Relaxed structures: amorphous C54Si22N14O10 at 2.592 g/cm³

A learned potential made each cell by melting and quenching, and DFT then relaxed it at 0 K.

A cell of the glass, at a fixed density (54 C, 14 N, 10 O and 22 Si atoms), relaxed in r2SCAN+rVV10:
100
Lattice="10.1299 0 0 0 10.1299 0 0 0 10.1299" pbc="T T T"
C 5.196 3.42 0.055
N 1.726 7.163 0.199
Si 0.858 0.083 0.634
N 9.766 8.927 0.589
N 0.397 1.822 0.659
C 9.086 5.884 0.67
Si 0.118 7.264 1.001
C 5.449 2.578 1.148
C 7.092 4.222 1.073
N 1.853 4.603 1.052
Si 1.745 2.871 1.167
C 4.717 9.053 1.209
C 4.512 1.413 1.265
C 8.065 5.243 1.52
C 5.342 0.09 1.589
C 6.619 3.043 1.851
N 1.985 9.953 1.956
C 4.685 7.968 2.12
C 3.455 7.401 2.348
C 6.534 9.997 2.497
Si 3.112 1.128 2.58
Si 1.747 5.512 2.579
N 0.815 7.102 2.701
N 2.085 2.517 2.827
C 7.804 5.679 2.784
C 5.833 7.579 2.792
Si 2.051 8.422 2.833
C 6.866 8.568 2.833
C 7.436 0.879 3.03
C 7.251 2.383 3.009
C 3.334 6.217 3.104
C 8.101 8.111 3.446
C 8.449 6.741 3.503
C 5.675 6.348 3.562
C 8.63 0.326 3.66
C 6.694 5.391 3.708
N 0.844 4.778 3.881
C 4.395 5.782 3.855
C 8.967 9.109 3.917
N 3.839 0.772 4.061
C 7.551 3.173 4.223
C 9.755 0.986 4.257
Si 10.031 6.244 4.304
Si 1.682 3.281 4.392
N 2.025 8.896 4.523
C 6.751 4.323 4.619
C 9.671 2.09 5
Si 0.454 9.612 4.955
N 3.266 3.39 5.148
Si 3.553 9.542 5.139
C 8.584 2.957 5.154
O 4.685 8.337 5.275
Si 4.073 1.901 5.379
Si 3.89 5.009 5.492
C 0.65 2.469 5.875
O 2.559 5.866 6.011
N 10.015 6.714 6.012
C 6.545 4.609 6.063
O 7.292 7.429 6.087
O 5.525 2.219 6.155
O 6.556 9.92 6.213
C 8.831 3.786 6.305
Si 6.002 8.382 6.257
N 3.86 0.482 6.456
C 5.324 5.101 6.635
C 0.861 0.058 6.737
C 0.093 3.595 6.693
C 7.74 4.5 6.845
Si 5.485 0.79 6.949
C 1.143 1.41 6.871
Si 1.41 6.57 6.953
Si 8.534 7.006 7.071
C 1.004 4.112 7.607
C 2.004 8.122 7.72
O 5.444 8.201 7.778
C 1.462 9.393 7.788
C 1.99 1.921 7.96
C 2.158 3.343 7.97
C 5.193 5.319 8.066
C 7.818 5.346 8.075
O 8.895 8.263 8.092
C 0.877 5.383 8.375
O 5.707 0.601 8.545
C 3.314 3.861 8.586
C 3.805 5.26 8.677
C 6.414 5.22 8.84
C 2.516 1.176 9.029
Si 5.641 9.163 9.07
O 8.778 0.69 9.157
Si 9.302 5.178 9.186
C 1.855 10.013 9.152
Si 2.654 8.344 9.445
Si 8.617 9.191 9.429
C 4.027 3.05 9.507
Si 9.247 2.204 9.684
Si 2.236 5.593 9.711
O 7.066 8.871 9.797
C 6.26 4.423 10.045
N 4.26 8.801 10.022
C 3.328 1.891 10.122

A cell of the glass, at a fixed density (54 C, 14 N, 10 O and 22 Si atoms), relaxed in r2SCAN+rVV10:
100
Lattice="10.1299 0 0 0 10.1299 0 0 0 10.1299" pbc="T T T"
N 8.833 4.485 0.14
C 3.136 4.855 0.157
C 2.763 0.291 0.3
C 3.148 1.71 0.28
C 7.372 2.301 0.345
Si 7.157 4.102 0.303
C 7.044 8.967 0.31
C 9.243 0.133 0.467
C 4.088 7.092 0.592
Si 0.542 8.727 0.633
C 5.669 8.91 0.574
Si 9.34 2.894 0.782
Si 9.378 5.948 0.844
C 7.959 9.863 0.971
C 4.207 2.028 1.119
N 0.924 3.45 1.062
N 9.864 1.225 1.203
C 3.877 4.52 1.295
C 6.617 1.432 1.357
O 7.969 6.654 1.403
C 3.348 9.637 1.365
C 5.276 1.112 1.47
C 4.853 9.748 1.69
O 6.698 4.418 1.824
C 4.143 3.263 1.855
C 4.458 6.794 1.974
C 7.533 0.564 2.148
C 1.281 8.318 2.204
C 4.221 5.488 2.269
N 0.172 5.705 2.314
C 2.532 8.921 2.28
Si 0.636 4.081 2.624
Si 9.15 1.391 2.737
N 9.11 3.201 2.745
Si 7.522 6.932 2.97
Si 7.569 4.063 3.147
C 5.137 7.56 3.114
C 4.977 9.126 3.182
C 4.217 3.45 3.293
Si 0.384 7.127 3.284
C 7.229 10.023 3.391
C 4.29 4.824 3.521
N 8.925 7.827 3.499
O 7.653 5.523 3.844
N 9.856 0.415 3.937
Si 3.148 9.548 3.88
N 2.527 1.095 4.045
O 6.748 2.997 3.997
C 6.152 9.5 3.982
N 1.578 3.813 4.077
Si 8.668 9.342 4.238
Si 2.982 2.697 4.382
C 4.616 7.022 4.421
C 4.117 5.705 4.626
N 1.033 6.56 4.78
Si 1.119 0.54 4.916
N 1.914 9.158 5.139
Si 1.654 5.039 5.328
C 6.417 9.01 5.355
Si 6.627 2.432 5.482
C 4.398 7.714 5.629
O 5.281 1.557 5.744
O 7.958 1.554 5.703
C 3.361 5.591 5.805
C 7.774 8.954 5.77
Si 1.635 7.7 5.936
C 5.429 8.511 6.202
N 0.545 1.362 6.294
Si 3.988 2.218 6.546
C 3.398 7.009 6.466
O 6.594 3.651 6.555
Si 9.117 2.035 6.745
N 9.312 3.696 6.747
C 8.087 8.462 7.007
O 3.044 1.049 7.213
Si 0.629 4.205 7.248
C 0.51 7.624 7.443
C 9.291 7.957 7.65
C 5.691 8.367 7.601
Si 1.55 1.504 7.672
O 4.626 2.897 7.905
C 3.513 7.246 7.948
C 7.036 8.424 7.985
Si 6.215 3.271 8.101
N 1.51 3.145 8.329
C 8.566 1.382 8.419
C 4.657 7.874 8.494
C 1.064 7.06 8.672
C 0.761 0.474 8.919
C 2.459 6.819 8.857
C 7.433 2.015 8.95
C 8.929 7.769 9.032
C 9.519 0.56 9.164
O 6.241 4.538 9.156
C 7.632 8.252 9.285
C 10.093 7.217 9.772
C 4.803 7.995 9.942
C 1.573 9.933 9.867
Si 2.121 3.3 9.966
C 3.112 6.229 10.038

A cell of the glass, at a fixed density (54 C, 14 N, 10 O and 22 Si atoms), relaxed in r2SCAN+rVV10:
100
Lattice="10.1299 0 0 0 10.1299 0 0 0 10.1299" pbc="T T T"
C 5.104 7.481 0.013
C 1.286 7.894 0.043
C 3.719 8.043 0.021
C 4.894 3.07 0.092
O 9.687 3.107 0.197
C 5.087 4.5 0.23
C 4.036 0.406 0.268
Si 8.435 1.868 0.412
C 3.42 9.274 0.606
Si 0.778 4.349 0.723
C 5.107 2.325 1.232
C 9.91 5.821 1.264
C 1.167 8.598 1.291
O 6.905 9.428 1.342
C 4.387 1.137 1.386
C 5.451 5.224 1.39
C 5.449 6.675 1.366
C 2.27 9.448 1.435
O 7.764 2.264 1.832
C 0.002 8.839 2.186
C 2.273 0.468 2.296
Si 6.319 2.854 2.446
C 9.085 7.829 2.389
C 3.478 1.116 2.489
C 9.585 6.423 2.482
N 5.968 4.568 2.601
C 5.773 7.35 2.579
Si 7.346 8.489 2.623
Si 1.888 3.8 2.677
C 1.028 0.94 2.843
C 10.101 10.098 2.863
C 1.005 2.271 3.298
N 3.491 4.027 3.299
C 0.41 4.482 3.563
Si 3.973 2.367 3.708
C 9.718 5.621 3.733
N 5.753 2.019 3.827
N 5.154 6.832 3.768
Si 4.772 5.118 3.867
N 7.502 9.603 3.946
C 0.081 3.187 3.98
Si 9.148 0.03 4.405
Si 6.179 0.43 4.469
N 4.651 9.701 4.674
C 9.107 3.023 4.871
C 8.855 5.587 4.885
Si 4.753 8.003 5.05
C 8.686 1.73 5.269
N 3.318 2.137 5.257
C 8.478 4.26 5.355
N 0.153 9.052 5.372
N 4.479 4.829 5.581
C 8.345 6.776 5.629
Si 3.881 0.611 5.895
C 3.13 7.659 5.897
C 7.574 1.729 6.121
C 6.639 0.618 6.227
Si 3.4 3.566 6.21
Si 1.642 8.765 6.174
C 7.369 4.179 6.259
C 7.065 6.663 6.27
Si 9.434 7.991 6.429
C 6.9 2.899 6.599
O 2.013 4.394 6.615
C 6.622 5.369 6.624
C 5.979 7.708 6.564
N 2.534 10.114 6.709
C 5.399 1.175 6.76
C 5.126 5.369 6.806
C 5.615 2.473 7.096
C 3.413 7.231 7.165
C 4.884 6.863 7.414
Si 6.866 9.313 7.365
N 8.621 9.07 7.509
O 9.772 3.442 7.664
C 4.47 3.165 7.772
C 0.942 7.605 7.779
O 1.874 2.32 7.9
Si 1.217 3.758 7.875
C 4.744 4.553 7.976
Si 2.255 0.793 8.181
C 2.317 7.268 8.159
Si 7.12 6.292 8.641
O 0.87 0.213 8.742
N 6.28 9.787 8.817
Si 8.773 3.694 8.889
C 5.299 6.573 8.903
Si 9.584 9.537 8.894
N 8.438 5.305 9.037
C 4.267 2.454 9.101
C 4.878 5.196 9.142
C 0.24 7.849 9.147
C 3.787 1.118 9.208
O 7.656 2.579 9.268
O 1.324 4.58 9.288
C 2.513 7.522 9.573
N 7.695 7.511 9.715
Si 9.154 6.678 9.974
Si 6.509 8.746 10.043
O 8.922 0.409 10.057

A cell of the glass, at a fixed density (54 C, 14 N, 10 O and 22 Si atoms), relaxed in r2SCAN+rVV10:
100
Lattice="10.1299 0 0 0 10.1299 0 0 0 10.1299" pbc="T T T"
Si 7.994 3.796 0.012
O 9.318 4.778 0.101
C 4.45 0.514 0.233
C 3.959 1.871 0.188
C 9.512 9.338 0.3
C 6.225 8.882 0.445
C 5.763 0.145 0.755
C 4.696 2.964 0.79
C 3.236 5.15 0.798
C 8.828 1.371 0.977
C 9.495 8.04 1.004
N 2.634 8.297 0.997
C 4.331 4.32 1.104
C 9.551 0.173 1.269
C 5.981 2.611 1.265
C 6.455 1.311 1.403
C 6.941 3.793 1.601
C 8.346 7.441 1.608
C 6.945 7.945 1.553
C 0.485 7.782 1.791
Si 3.16 6.792 1.872
C 1.658 8.683 1.927
C 5.895 6.948 1.951
C 7.806 1.424 2.09
Si 5.693 5.057 2.149
C 4.736 7.594 2.514
C 8.854 6.583 2.663
C 0.181 6.761 2.705
C 9.489 10.03 2.725
Si 8.044 3.103 2.963
C 1.771 9.486 3.035
C 4.835 8.878 3.067
C 8.142 0.408 3.156
Si 6.69 9.051 3.176
Si 0.207 3.641 3.403
N 2.415 6.435 3.54
N 1.272 2.461 3.601
C 1.066 6.175 3.609
C 0.447 9.793 3.6
C 8.292 6.016 3.818
C 5.16 4.678 3.975
Si 3.46 9.628 3.959
C 4.809 2.067 4.082
N 3.749 1.269 4.318
C 8.33 1.136 4.439
C 4.892 3.413 4.529
C 0.496 5.187 4.57
N 7.16 8.194 4.626
C 8.135 2.455 4.747
C 5.037 5.995 4.699
C 9.164 5.459 4.788
Si 6.749 6.523 4.812
Si 2.231 2.044 4.872
C 0.268 10.117 4.954
Si 3.406 6.823 5.111
C 9.055 0.377 5.462
N 3.206 8.604 5.47
Si 7.751 9.236 5.791
C 1.29 0.517 5.865
O 6.525 0.172 5.963
N 2.664 3.351 5.955
C 8.549 5.042 5.984
C 8.802 2.708 6.073
Si 1.584 4.734 6.167
N 7.36 5.592 6.303
Si 4.383 3.287 6.354
N 2.608 6.085 6.537
C 9.262 1.364 6.662
C 9.182 3.886 6.66
Si 2.219 9.305 6.802
C 0.591 1.323 6.856
O 4.76 1.809 7.018
O 8.418 8.381 6.969
Si 5.843 0.635 7.349
O 5.035 4.426 7.331
N 1.161 8.106 7.54
C 0.235 4.254 7.554
Si 6.391 5.243 7.751
C 1.237 1.931 7.907
O 5.468 9.303 7.912
Si 9.639 8.227 8.024
Si 2.37 6.911 8.101
O 6.999 1.195 8.316
C 1.076 3.261 8.339
O 6.138 6.696 8.418
N 2.644 10.114 8.385
Si 8.62 1.039 8.5
C 2.308 1.311 8.601
O 9.259 6.795 8.654
O 7.181 4.322 8.815
N 3.713 7.749 8.831
Si 10.087 5.451 8.969
Si 5.439 8.058 8.979
N 9.274 9.571 9.088
C 2.096 3.513 9.325
N 1.592 5.881 9.282
C 2.803 2.204 9.542
Si 3.3 9.219 9.769
C 2.335 4.808 9.884
C 8.753 2.122 9.96
